Relaxed structures from a DFT study of P on N's site at the I2 stacking fault on (0001) in GaN (P63mc)

They can include metastable forms and reference structures, such as a clean host or a free molecule. Learned potentials proposed many of the starting structures, and made any amorphous part.

A guest at one site (Ga120N119P), relaxed in r2SCAN:
240
Lattice="9.551 -5.5143 0 0 11.0286 0 -1.5918 -0.9191 25.9299" pbc="T T T"
Ga 4.775 -2.757 0.012
Ga 7.959 -2.758 0.01
Ga 0 -0.001 0.012
Ga 3.183 0.001 0.005
Ga 6.368 0.001 0.005
Ga 1.593 2.755 0.005
Ga 4.776 2.757 0.002
Ga 7.958 2.755 0.004
Ga 0 5.513 0.012
Ga 3.185 5.513 0.005
Ga 6.366 5.513 0.004
Ga 1.592 8.271 0.01
N 4.776 -2.758 1.958
N 7.959 -2.758 1.957
N 0 -0.001 1.959
N 3.183 0 1.954
N 6.368 0 1.954
N 1.592 2.756 1.954
N 4.776 2.756 1.952
N 7.959 2.756 1.954
N 0 5.514 1.958
N 3.184 5.514 1.954
N 6.367 5.513 1.954
N 1.592 8.271 1.957
Ga 6.368 -3.678 2.593
Ga 1.592 -0.919 2.594
Ga 4.776 -0.919 2.592
Ga 7.959 -0.92 2.594
Ga 0.001 1.838 2.594
Ga 3.184 1.838 2.592
Ga 6.367 1.838 2.592
Ga 1.593 4.594 2.592
Ga 4.776 4.594 2.591
Ga 7.958 4.594 2.592
Ga -0.001 7.352 2.593
Ga 3.184 7.351 2.594
N 6.368 -3.677 4.54
N 1.592 -0.92 4.542
N 4.776 -0.919 4.541
N 7.96 -0.92 4.542
N 0 1.837 4.542
N 3.184 1.838 4.54
N 6.368 1.837 4.54
N 1.592 4.595 4.541
N 4.776 4.595 4.54
N 7.958 4.594 4.541
N 0 7.352 4.54
N 3.184 7.352 4.542
Ga 4.776 -2.758 5.178
Ga 7.959 -2.758 5.179
Ga -0.001 -0.001 5.178
Ga 3.184 -0.001 5.178
Ga 6.368 -0.001 5.179
Ga 1.592 2.757 5.178
Ga 4.776 2.757 5.177
Ga 7.96 2.756 5.178
Ga 0 5.514 5.178
Ga 3.184 5.514 5.179
Ga 6.367 5.514 5.178
Ga 1.591 8.27 5.179
N 4.777 -2.758 7.126
N 7.958 -2.759 7.126
N -0.002 -0.002 7.127
N 3.184 -0.001 7.126
N 6.37 -0.001 7.127
N 1.591 2.757 7.126
N 4.777 2.757 7.126
N 7.961 2.756 7.126
N 0.001 5.516 7.126
N 3.184 5.516 7.127
N 6.367 5.516 7.126
N 1.59 8.271 7.126
Ga 6.367 -3.676 7.77
Ga 1.591 -0.92 7.762
Ga 4.777 -0.92 7.762
Ga 7.963 -0.921 7.763
Ga -0.002 1.837 7.762
Ga 3.184 1.838 7.76
Ga 6.369 1.837 7.762
Ga 1.592 4.597 7.762
Ga 4.776 4.597 7.762
Ga 7.955 4.593 7.764
Ga 0 7.352 7.77
Ga 3.184 7.357 7.763
N 6.368 -3.676 9.722
N 1.588 -0.919 9.71
N 4.779 -0.92 9.71
N 7.969 -0.925 9.711
N -0.002 1.835 9.71
N 3.184 1.838 9.708
N 6.37 1.835 9.71
N 1.593 4.599 9.71
N 4.774 4.599 9.71
N 7.949 4.59 9.711
N 0 7.352 9.722
N 3.184 7.364 9.711
Ga -0.01 -0.006 10.337
Ga 3.184 -0.003 10.338
Ga 6.378 -0.006 10.337
Ga 1.59 2.759 10.338
Ga 4.778 2.759 10.338
Ga 3.184 5.527 10.337
Ga 4.776 -2.753 10.358
Ga 7.962 -2.76 10.358
Ga 7.956 2.755 10.358
Ga 0.004 5.513 10.358
Ga 6.364 5.513 10.358
Ga 1.591 8.275 10.358
N 7.965 -2.762 12.312
N 4.777 -2.749 12.312
N -0.022 -0.013 12.282
N 3.184 -0.001 12.287
N 6.39 -0.013 12.282
N 1.59 2.759 12.287
N 4.777 2.759 12.287
N 7.953 2.753 12.312
N 0.007 5.512 12.312
N 3.184 5.541 12.282
N 6.36 5.512 12.312
N 1.591 8.28 12.312
Ga 1.568 0.905 12.89
Ga 4.8 0.905 12.89
Ga 3.184 3.705 12.89
Ga 7.954 -4.601 12.951
Ga 3.184 -1.83 12.955
Ga 6.375 -1.839 12.951
Ga 7.964 0.913 12.951
Ga 0.007 3.673 12.955
Ga 6.361 3.673 12.955
Ga 1.595 6.441 12.951
Ga 4.773 6.441 12.951
Ga -0.008 9.19 12.951
N 1.553 0.897 14.825
N 4.814 0.897 14.825
N 3.184 3.721 14.825
N 7.954 -4.603 14.905
N 3.184 -1.825 14.915
N 6.377 -1.838 14.905
N 7.965 0.911 14.905
N 0.011 3.67 14.915
N 6.356 3.67 14.915
N 1.596 6.443 14.904
N 4.771 6.443 14.905
N -0.01 9.19 14.905
Ga 3.184 1.839 15.285
Ga 6.367 -3.676 15.545
Ga 1.582 -0.914 15.549
Ga 4.786 -0.914 15.549
Ga -0.001 1.827 15.549
Ga 6.369 1.828 15.549
Ga 1.601 4.603 15.548
Ga 4.767 4.603 15.548
Ga 0 7.353 15.545
Ga 7.969 -0.924 15.557
Ga 7.95 4.59 15.557
Ga 3.184 7.364 15.556
N 6.367 -3.676 17.497
N 1.544 -0.978 17.509
N 4.823 -0.978 17.509
N 7.976 -0.929 17.513
N -0.075 1.827 17.509
P 3.184 1.838 17.494
N 6.443 1.827 17.509
N 7.942 4.586 17.513
N 1.564 4.666 17.509
N 4.803 4.666 17.509
N 0 7.353 17.497
N 3.184 7.373 17.513
Ga 7.912 -4.612 18.156
Ga 6.406 -1.87 18.156
Ga 3.184 -1.819 18.155
Ga 1.392 0.804 18.241
Ga 4.975 0.804 18.241
Ga 8.006 0.903 18.156
Ga 0.016 3.667 18.155
Ga 6.351 3.667 18.154
Ga 3.184 3.907 18.24
Ga 1.583 6.483 18.156
Ga 4.784 6.483 18.156
Ga -0.038 9.159 18.156
N 7.949 -4.599 20.113
N 3.184 -1.831 20.113
N 6.376 -1.845 20.113
N 7.969 0.915 20.113
N 0.006 3.673 20.113
N 6.362 3.673 20.113
N 1.59 6.444 20.113
N 4.777 6.444 20.113
N -0.009 9.184 20.113
N 1.551 0.896 20.172
N 4.816 0.896 20.172
N 3.184 3.723 20.172
Ga 3.184 1.838 20.719
Ga 6.367 -3.676 20.763
Ga 1.585 -0.941 20.78
Ga 4.783 -0.941 20.78
Ga 7.963 -0.921 20.755
Ga -0.023 1.843 20.78
Ga 6.39 1.843 20.78
Ga 1.576 4.613 20.78
Ga 4.791 4.612 20.78
Ga 7.955 4.593 20.755
Ga 0 7.352 20.763
Ga 3.184 7.357 20.755
N 6.367 -3.677 22.712
N 1.591 -0.929 22.723
N 4.776 -0.929 22.723
N 7.958 -0.919 22.707
N -0.008 1.842 22.723
N 3.184 1.838 22.686
N 6.376 1.842 22.723
N 1.584 4.6 22.723
N 4.784 4.6 22.723
N 7.96 4.595 22.707
N 0 7.352 22.712
N 3.184 7.351 22.707
Ga 1.594 0.92 23.338
Ga 4.774 0.92 23.338
Ga 3.184 3.674 23.338
Ga 7.956 -4.598 23.355
Ga 3.184 -1.844 23.358
Ga 6.371 -1.84 23.355
Ga 7.963 0.916 23.355
Ga -0.005 3.679 23.358
Ga 6.372 3.679 23.358
Ga 1.592 6.437 23.355
Ga 4.775 6.437 23.355
Ga -0.004 9.188 23.355
N 7.958 -4.597 25.302
N 3.184 -1.84 25.304
N 6.37 -1.839 25.302
N 1.593 0.919 25.291
N 4.775 0.919 25.291
N 7.961 0.917 25.302
N -0.001 3.676 25.304
N 3.184 3.675 25.291
N 6.369 3.676 25.304
N 1.593 6.435 25.302
N 4.775 6.435 25.302
N -0.002 9.189 25.302

A guest at one site (Ga120N119P), relaxed in r2SCAN:
240
Lattice="9.551 -5.5143 0 0 11.0286 0 -1.5918 -0.9191 25.9299" pbc="T T T"
N 7.931 -2.686 1.949
P 0 0 1.93
N 3.26 -0.01 1.949
N 6.368 0 1.938
N 7.913 2.698 1.949
N 1.621 2.828 1.949
N 3.184 5.515 1.938
N 6.293 5.504 1.949
N 1.639 8.212 1.949
N 4.793 -2.766 1.951
N 4.759 2.748 1.951
N 0 5.534 1.951
Ga 6.383 -3.685 2.595
Ga 4.823 -0.935 2.596
Ga 7.951 -0.87 2.596
Ga 3.169 1.83 2.595
Ga 6.33 1.806 2.596
Ga 1.601 4.645 2.596
Ga 4.729 4.579 2.596
Ga 3.222 7.321 2.596
Ga 0.001 7.371 2.595
Ga 1.791 -1.033 2.68
Ga 0 2.068 2.68
Ga 7.761 4.481 2.68
N 6.374 -3.679 4.553
N 1.633 -0.942 4.612
N 4.786 -0.923 4.553
N 7.959 -0.908 4.553
N 3.179 1.835 4.553
N 6.359 1.832 4.553
N 0.001 1.886 4.612
N 1.594 4.607 4.553
N 4.766 4.591 4.553
N 7.919 4.572 4.612
N 3.193 7.346 4.553
N 0.001 7.359 4.553
Ga 4.78 -2.759 5.195
Ga 7.944 -2.74 5.22
Ga 0.001 0 5.159
Ga 3.207 0.005 5.22
Ga 6.368 0 5.203
Ga 7.953 2.736 5.22
Ga 1.608 2.775 5.22
Ga 4.772 2.755 5.195
Ga 0.001 5.519 5.195
Ga 3.184 5.515 5.203
Ga 6.345 5.519 5.22
Ga 1.6 8.25 5.22
N 4.775 -2.756 7.147
N 0.001 0 7.126
N 4.777 2.758 7.147
N 0.001 5.514 7.147
N 7.952 -2.752 7.163
N 3.193 0.005 7.163
N 6.368 0 7.152
N 7.959 2.748 7.163
N 1.6 2.763 7.163
N 3.184 5.515 7.152
N 6.359 5.519 7.163
N 1.593 8.262 7.163
Ga 6.363 -3.673 7.798
Ga 1.59 -0.917 7.778
Ga 4.779 -0.921 7.794
Ga 7.96 -0.914 7.794
Ga 0.001 1.836 7.778
Ga 3.189 1.841 7.798
Ga 6.364 1.837 7.794
Ga 1.592 4.6 7.794
Ga 4.773 4.593 7.794
Ga 7.962 4.597 7.778
Ga 0.001 7.348 7.798
Ga 3.188 7.351 7.794
N 6.367 -3.675 9.744
N 1.592 -0.918 9.731
N 4.778 -0.92 9.742
N 7.96 -0.917 9.742
N 0.001 1.838 9.731
N 3.185 1.839 9.744
N 6.366 1.838 9.742
N 1.592 4.598 9.742
N 4.775 4.594 9.742
N 7.96 4.596 9.731
N 0 7.352 9.744
N 3.186 7.352 9.742
Ga 4.776 -2.757 10.38
Ga 7.962 -2.757 10.373
Ga 0 0 10.369
Ga 3.183 -0.001 10.373
Ga 6.368 0 10.378
Ga 1.591 2.757 10.373
Ga 4.776 2.757 10.38
Ga 7.959 2.759 10.373
Ga 0 5.515 10.38
Ga 3.184 5.515 10.378
Ga 6.369 5.513 10.373
Ga 1.593 8.274 10.373
N 4.776 -2.757 12.329
N 7.961 -2.757 12.324
N 0 0 12.322
N 3.184 0 12.324
N 6.368 0 12.328
N 1.592 2.757 12.324
N 4.776 2.758 12.329
N 7.959 2.759 12.325
N 0 5.515 12.329
N 3.184 5.515 12.328
N 6.368 5.514 12.325
N 1.593 8.273 12.324
Ga 7.96 -4.595 12.963
Ga 3.184 -1.837 12.964
Ga 6.369 -1.838 12.964
Ga 1.592 0.919 12.962
Ga 4.775 0.919 12.964
Ga 7.959 0.921 12.965
Ga 0.001 3.676 12.964
Ga 3.183 3.676 12.964
Ga 6.368 3.677 12.965
Ga 1.592 6.435 12.964
Ga 4.777 6.433 12.965
Ga 0 9.192 12.963
N 7.96 -4.595 14.914
N 3.184 -1.837 14.914
N 6.368 -1.838 14.914
N 1.592 0.919 14.913
N 4.776 0.919 14.914
N 7.959 0.92 14.915
N 0.001 3.676 14.914
N 3.184 3.677 14.914
N 6.368 3.677 14.916
N 1.592 6.434 14.914
N 4.777 6.433 14.915
N 0 9.191 14.914
Ga 6.368 -3.676 15.554
Ga 1.592 -0.919 15.554
Ga 4.776 -0.919 15.554
Ga 7.96 -0.919 15.553
Ga 0 1.839 15.554
Ga 3.184 1.838 15.552
Ga 6.367 1.838 15.555
Ga 1.592 4.596 15.554
Ga 4.775 4.595 15.555
Ga 7.96 4.596 15.555
Ga 0.001 7.353 15.554
Ga 3.184 7.353 15.553
N 6.368 -3.675 17.503
N 1.593 -0.919 17.503
N 4.776 -0.919 17.501
N 7.96 -0.919 17.5
N 0 1.839 17.503
N 3.184 1.839 17.5
N 6.367 1.838 17.503
N 1.592 4.596 17.501
N 4.775 4.595 17.503
N 7.96 4.596 17.505
N 0.001 7.353 17.503
N 3.184 7.353 17.5
Ga 7.96 -4.594 18.141
Ga 3.186 -1.839 18.14
Ga 6.368 -1.836 18.14
Ga 1.594 0.92 18.137
Ga 4.774 0.918 18.14
Ga 7.96 0.918 18.137
Ga 0 3.679 18.14
Ga 3.182 3.675 18.14
Ga 6.367 3.676 18.141
Ga 1.594 6.433 18.14
Ga 4.774 6.435 18.137
Ga 0.001 9.19 18.141
N 7.96 -4.592 20.091
N 3.188 -1.84 20.088
N 6.368 -1.833 20.088
N 1.595 0.921 20.083
N 4.772 0.917 20.088
N 7.96 0.916 20.083
N 0 3.681 20.088
N 3.18 3.674 20.088
N 6.365 3.675 20.091
N 1.596 6.432 20.088
N 4.773 6.436 20.083
N 0.003 9.189 20.091
Ga 6.361 -3.671 20.719
Ga 1.6 -0.915 20.719
Ga 4.776 -0.919 20.733
Ga 7.96 -0.918 20.733
Ga 0.007 1.843 20.719
Ga 3.184 1.839 20.733
Ga 6.367 1.83 20.719
Ga 1.592 4.596 20.733
Ga 4.768 4.599 20.719
Ga 7.96 4.596 20.722
Ga 0.001 7.344 20.719
Ga 3.184 7.353 20.733
N 6.354 -3.666 22.664
N 1.608 -0.912 22.664
N 4.776 -0.919 22.683
N 7.96 -0.918 22.684
N 0.014 1.849 22.664
N 3.183 1.838 22.684
N 6.366 1.821 22.664
N 1.592 4.596 22.683
N 4.76 4.603 22.664
N 7.96 4.596 22.676
N 0.002 7.336 22.664
N 3.185 7.352 22.684
Ga 7.96 -4.564 23.267
Ga 3.188 -1.839 23.325
Ga 6.367 -1.834 23.325
Ga 1.591 0.919 23.326
Ga 4.773 0.917 23.325
Ga 7.96 0.921 23.325
Ga 0.001 3.681 23.325
Ga 3.181 3.675 23.325
Ga 6.341 3.661 23.267
Ga 1.595 6.431 23.325
Ga 4.777 6.433 23.325
Ga 0.027 9.176 23.267
N 7.96 -4.548 25.2
N 6.327 3.653 25.2
N 0.041 9.168 25.2
N 3.19 -1.843 25.277
N 6.37 -1.83 25.277
N 1.583 0.914 25.284
N 4.768 0.918 25.277
N 7.96 0.931 25.284
N -0.002 3.684 25.277
N 3.179 3.671 25.277
N 1.6 6.432 25.277
N 4.786 6.428 25.284
Ga 7.96 4.596 25.648
Ga 3.192 -3.68 25.924
Ga 6.376 -3.67 25.919
Ga 1.593 -0.929 25.919
Ga 4.776 -0.919 25.916
Ga -0.008 1.845 25.919
Ga 3.177 1.834 25.924
Ga 6.358 1.843 25.919
Ga -1.591 4.605 25.924
Ga 1.592 4.596 25.916
Ga 4.775 4.586 25.919
Ga 0.01 7.357 25.919

A guest at one site (Ga120N119P), relaxed in r2SCAN:
240
Lattice="9.551 -5.5143 0 0 11.0286 0 -1.5918 -0.9191 25.9299" pbc="T T T"
Ga 7.912 -2.74 0.004
Ga 0.015 0.009 0.002
Ga 6.352 0.009 0.002
Ga 9.513 0.032 0.004
Ga 8.006 2.774 0.004
Ga 3.183 5.497 0.002
Ga 6.405 5.547 0.004
Ga 1.583 8.223 0.004
Ga 4.784 8.223 0.004
Ga 3.183 -0.229 0.088
Ga 1.393 2.872 0.088
Ga 4.974 2.872 0.088
N 4.777 -2.768 1.961
N 7.949 -2.753 1.961
N 0.005 0.003 1.961
N 3.183 -0.047 2.019
N 6.361 0.003 1.961
N 1.551 2.781 2.019
N 4.816 2.781 2.02
N 7.969 2.762 1.961
N -0.009 5.521 1.961
N 3.183 5.508 1.961
N 6.376 5.521 1.961
N 1.59 8.261 1.961
Ga 6.367 -3.676 2.61
Ga 1.576 -0.936 2.627
Ga 4.791 -0.936 2.627
Ga 7.955 -0.917 2.603
Ga -0.023 1.834 2.627
Ga 3.184 1.838 2.567
Ga 6.39 1.834 2.627
Ga 1.585 4.617 2.627
Ga 4.782 4.617 2.627
Ga 7.963 4.598 2.603
Ga 3.184 7.348 2.603
Ga 0 7.353 2.611
N 3.184 1.838 4.534
N 6.367 -3.676 4.56
N 1.584 -0.924 4.571
N 4.783 -0.924 4.571
N 7.96 -0.919 4.555
N -0.009 1.834 4.571
N 6.376 1.834 4.571
N 1.591 4.605 4.571
N 4.776 4.605 4.571
N 7.958 4.595 4.555
N 0 7.352 4.56
N 3.184 7.354 4.555
Ga 4.775 -2.761 5.202
Ga 7.956 -2.755 5.202
Ga -0.005 -0.003 5.206
Ga 3.184 0.002 5.185
Ga 6.372 -0.003 5.206
Ga 1.594 2.756 5.186
Ga 4.773 2.756 5.185
Ga 7.962 2.76 5.202
Ga -0.004 5.516 5.202
Ga 3.184 5.52 5.206
Ga 6.371 5.516 5.202
Ga 1.592 8.267 5.202
N 4.775 -2.759 7.149
N 7.958 -2.756 7.149
N 3.183 0.001 7.139
N 1.592 2.757 7.139
N 4.775 2.757 7.139
N 7.961 2.759 7.149
N -0.002 5.515 7.149
N 6.369 5.515 7.149
N 1.592 8.27 7.149
N -0.001 -0.001 7.152
N 6.368 -0.001 7.152
N 3.183 5.516 7.152
Ga 6.367 -3.676 7.788
Ga 1.593 -0.919 7.782
Ga 4.774 -0.919 7.782
Ga 7.959 -0.919 7.789
Ga 0.001 1.839 7.782
Ga 3.183 1.838 7.779
Ga 6.366 1.84 7.782
Ga 1.591 4.593 7.782
Ga 4.776 4.594 7.782
Ga 7.959 4.596 7.789
Ga 0 7.352 7.788
Ga 3.184 7.352 7.789
N 6.367 -3.676 9.735
N 1.592 -0.919 9.732
N 4.774 -0.919 9.732
N 7.959 -0.919 9.736
N 0.001 1.838 9.732
N 3.183 1.838 9.729
N 6.367 1.839 9.731
N 1.592 4.594 9.732
N 4.776 4.595 9.731
N 7.959 4.595 9.736
N 0 7.352 9.735
N 3.184 7.352 9.736
Ga 4.775 -2.756 10.369
Ga 7.96 -2.758 10.369
Ga 0.001 0 10.369
Ga 3.183 0.001 10.368
Ga 6.366 0.001 10.368
Ga 1.592 2.757 10.368
Ga 4.775 2.757 10.367
Ga 7.959 2.757 10.369
Ga 0.001 5.514 10.369
Ga 3.184 5.513 10.368
Ga 6.367 5.514 10.369
Ga 1.592 8.272 10.369
N 4.775 -2.757 12.32
N 7.96 -2.758 12.319
N 0 0 12.32
N 3.183 0 12.32
N 6.367 0 12.318
N 1.592 2.757 12.32
N 4.775 2.757 12.318
N 7.959 2.757 12.32
N 0 5.514 12.32
N 3.184 5.514 12.318
N 6.367 5.514 12.32
N 1.592 8.272 12.319
Ga 7.959 -4.595 12.958
Ga 3.183 -1.838 12.958
Ga 6.368 -1.838 12.956
Ga 1.592 0.919 12.959
Ga 4.776 0.919 12.957
Ga 7.959 0.919 12.957
Ga 0 3.676 12.958
Ga 3.184 3.676 12.958
Ga 6.367 3.676 12.956
Ga 1.592 6.434 12.956
Ga 4.775 6.433 12.957
Ga 0 9.19 12.958
N 7.958 -4.595 14.909
N 3.183 -1.839 14.909
N 6.368 -1.838 14.905
N 1.592 0.919 14.91
N 4.776 0.92 14.908
N 7.959 0.919 14.907
N -0.001 3.676 14.909
N 3.184 3.677 14.908
N 6.366 3.676 14.905
N 1.592 6.434 14.905
N 4.775 6.433 14.907
N 0 9.189 14.909
Ga 6.365 -3.675 15.548
Ga 1.592 -0.92 15.549
Ga 4.777 -0.92 15.545
Ga 7.957 -0.918 15.548
Ga -0.001 1.838 15.549
Ga 3.184 1.839 15.549
Ga 6.369 1.839 15.548
Ga 1.592 4.597 15.545
Ga 4.777 4.596 15.548
Ga 7.957 4.594 15.545
Ga 0 7.35 15.548
Ga 3.183 7.35 15.548
N 6.363 -3.674 17.496
N 1.592 -0.922 17.499
N 4.779 -0.921 17.491
N 7.955 -0.917 17.496
N -0.003 1.84 17.499
N 3.186 1.84 17.499
N 6.371 1.84 17.496
N 1.592 4.599 17.491
N 4.779 4.597 17.496
N 7.956 4.593 17.491
N 0 7.348 17.496
N 3.183 7.348 17.496
Ga 7.951 -4.599 18.126
Ga 3.191 -1.843 18.126
Ga 6.367 -1.838 18.14
Ga 1.592 0.919 18.13
Ga 4.783 0.915 18.126
Ga 7.959 0.919 18.14
Ga -0.001 3.685 18.126
Ga 3.184 3.685 18.126
Ga 6.367 3.676 18.14
Ga 1.592 6.433 18.14
Ga 4.775 6.433 18.141
Ga -0.007 9.185 18.126
N 7.943 -4.602 20.072
N 3.197 -1.848 20.072
N 6.366 -1.838 20.092
N 1.592 0.919 20.084
N 4.791 0.912 20.072
N 7.959 0.919 20.091
N -0.002 3.693 20.072
N 3.185 3.693 20.072
N 6.368 3.677 20.092
N 1.592 6.433 20.092
N 4.775 6.433 20.091
N -0.014 9.18 20.072
Ga 6.364 -3.675 20.733
Ga 1.592 -0.949 20.674
Ga 4.774 -0.918 20.733
Ga 7.956 -0.917 20.733
Ga 6.371 1.84 20.733
Ga -0.027 1.853 20.674
Ga 3.21 1.853 20.674
Ga 1.592 4.594 20.733
Ga 4.778 4.598 20.733
Ga 7.96 4.596 20.733
Ga -0.001 7.349 20.733
Ga 3.184 7.349 20.733
N 1.592 -0.966 22.607
N -0.041 1.862 22.607
N 3.224 1.862 22.607
N 6.362 -3.67 22.684
N 4.766 -0.913 22.691
N 7.951 -0.917 22.684
N 6.373 1.844 22.684
N 1.592 4.584 22.691
N 4.783 4.597 22.684
N 7.969 4.601 22.691
N 0.002 7.345 22.684
N 3.181 7.345 22.684
Ga 1.592 0.919 23.056
Ga 7.958 -4.585 23.327
Ga 3.175 -1.844 23.327
Ga 6.36 -1.834 23.332
Ga 4.776 0.929 23.327
Ga 7.959 0.919 23.324
Ga -0.01 3.672 23.327
Ga 3.193 3.672 23.327
Ga 6.375 3.681 23.332
Ga 1.592 6.425 23.332
Ga 4.775 6.433 23.324
Ga 0.008 9.185 23.327
N 7.883 -4.585 25.286
N 3.212 -1.908 25.286
N 6.351 -1.828 25.289
P 1.592 0.919 25.268
N 4.851 0.93 25.286
N 7.959 0.919 25.275
N -0.047 3.736 25.286
N 3.23 3.737 25.286
N 6.384 3.686 25.289
N 1.592 6.414 25.289
N 4.775 6.434 25.275
N -0.029 9.12 25.286
